Relaxed structures from a DFT study of gaseous TaCl5(NH3); name: amminepentachlorotantalum

They can include metastable forms and fragments. An ion may have rearranged or come apart. Learned potentials proposed many of the starting structures.

The neutral form of TaCl5(NH3) (5 Cl, 3 H, 1 N and 1 Ta atoms, singlet), relaxed in ωB97X-D3(BJ):
10
pbc="F F F"
Ta 0.448 0.386 -0.728
Cl 0.061 2.348 0.468
Cl 1.569 1.29 -2.477
Cl 0.5 -1.834 -1.433
Cl 2.281 -0.044 0.643
Cl -1.707 0.558 -1.6
N -0.663 -0.567 1.076
H -0.259 -1.472 1.295
H -0.584 0.03 1.893
H -1.647 -0.695 0.862

The cation of TaCl5(NH3) (5 Cl, 3 H, 1 N and 1 Ta atoms, charge +1, doublet), relaxed in ωB97X-D3(BJ):
10
pbc="F F F"
Ta 0.606 0.224 -0.718
Cl -0.225 2.324 0.221
Cl 1.646 1.189 -2.437
Cl 0.337 -1.842 -1.548
Cl 2.318 0.082 0.724
Cl -1.631 0.948 -1.397
N -0.617 -0.622 1.069
H -0.196 -1.482 1.417
H -0.659 0.024 1.854
H -1.578 -0.846 0.815

The anion of TaCl5(NH3) (5 Cl, 3 H, 1 N and 1 Ta atoms, charge -1, doublet), relaxed in ωB97X-D3(BJ):
10
pbc="F F F"
Ta -0.236 -0.839 0.287
Cl -1.097 -2.925 0.935
Cl -2.315 -0.006 -0.576
Cl 0.452 -1.513 -1.937
Cl -0.643 0.276 2.4
Cl 2.073 -0.945 0.913
N 0.382 1.263 -0.427
H 0.174 1.33 -1.417
H 1.371 1.416 -0.268
H -0.163 1.944 0.091

The neutral form of TaCl4(NH3) (4 Cl, 3 H, 1 N and 1 Ta atoms, doublet), relaxed in ωB97X-D3(BJ):
9
pbc="F F F"
Ta -0.393 0.929 -0.01
Cl -1.302 3.057 -0.029
Cl 0.552 0.815 -2.117
Cl -2.396 -0.21 0.125
Cl 1.186 1.325 1.625
N 0.482 -1.228 0.098
H 0.287 -1.685 0.983
H 0.095 -1.801 -0.646
H 1.489 -1.203 -0.029

The cation of TaCl4(NH3) (4 Cl, 3 H, 1 N and 1 Ta atoms, charge +1, singlet), relaxed in ωB97X-D3(BJ):
9
pbc="F F F"
Ta -0.384 0.941 -0.043
Cl -1.221 3.006 -0.139
Cl 0.529 0.885 -2.086
Cl -2.306 -0.155 0.293
Cl 0.974 1.242 1.711
N 0.493 -1.213 0.054
H 0.301 -1.667 0.946
H 0.108 -1.818 -0.671
H 1.505 -1.221 -0.066

The anion of TaCl4(NH3) (4 Cl, 3 H, 1 N and 1 Ta atoms, charge -1, triplet), relaxed in ωB97X-D3(BJ):
9
pbc="F F F"
Ta -0.371 0.924 -0.054
Cl -1.272 3.167 -0.2
Cl 1.057 0.993 -1.995
Cl -2.436 -0.312 -0.206
Cl 0.682 1.07 2.11
N 0.492 -1.229 0.072
H 0.987 -1.338 0.952
H -0.271 -1.896 0.023
H 1.131 -1.38 -0.702
